Relaxed point defects in HfNbC2 (R-3m)

Each is one defect in a periodic cell, named by the atoms that it adds and removes. Nearby atoms may have rearranged, and its site needn't be the most stable one. Unless it was free, the lattice is the bulk crystal's, which may come from another functional.

One C vacancy (C29Hf15Nb15), relaxed in r2SCAN:
59
Lattice="-4.8263 8.3594 0 8.0438 -0.9288 -5.2701 -8.0438 -0.9288 -5.2701" pbc="T T T"
Hf -4.826 6.5 -10.514
C -1.602 -0.932 -9.169
C 1.603 -0.933 -9.167
C -0.003 1.832 -9.179
C -3.219 1.857 -9.181
C -4.828 4.651 -9.169
C -1.63 4.655 -9.178
Nb -0.004 0.12 -7.966
Nb -6.543 5.508 -7.957
Nb -3.108 5.515 -7.961
Nb -3.212 -0.019 -7.906
Nb -4.83 2.817 -7.895
Nb -1.63 2.773 -7.889
Nb 1.616 2.806 -7.883
Nb 0.027 5.57 -7.888
C -4.826 0.928 -6.623
C -1.601 0.916 -6.621
C 1.605 0.916 -6.623
C -6.431 3.73 -6.617
C -3.223 3.729 -6.618
C 0.006 3.72 -6.618
C -8.031 6.498 -6.62
C -1.623 6.503 -6.626
Hf -4.832 -0.924 -5.291
Hf 4.833 -0.92 -5.294
Hf -6.433 1.85 -5.295
Hf 0.004 1.847 -5.278
Hf -3.21 1.861 -5.28
Hf 3.218 1.866 -5.27
Hf -8.044 4.645 -5.261
Hf 1.614 4.633 -5.275
Hf 4.814 4.634 -5.279
Hf -1.608 4.651 -5.268
Hf -1.662 -0.899 -5.214
Hf 1.661 -0.895 -5.219
Hf -4.824 4.585 -5.207
C -3.203 -0.008 -3.934
C 0 -0.002 -3.923
C 3.202 -0.007 -3.935
C -4.823 2.804 -3.929
C -1.607 2.786 -3.916
C 1.608 2.785 -3.913
C -6.431 5.576 -3.926
C -3.221 5.574 -3.925
C 0.02 5.582 -3.906
Nb -4.834 0.924 -2.644
Nb -1.584 0.947 -2.635
Nb 1.598 0.939 -2.634
Nb -3.201 3.72 -2.623
Nb 0.001 3.693 -2.632
Nb -4.832 6.5 -2.649
Nb -1.638 6.496 -2.618
C -3.218 1.858 -1.354
C -6.434 7.43 -1.354
C -3.217 7.428 -1.351
C -0.001 1.857 -1.349
C -4.827 4.644 -1.348
C -1.614 4.643 -1.346
Hf -1.621 2.786 -0.018
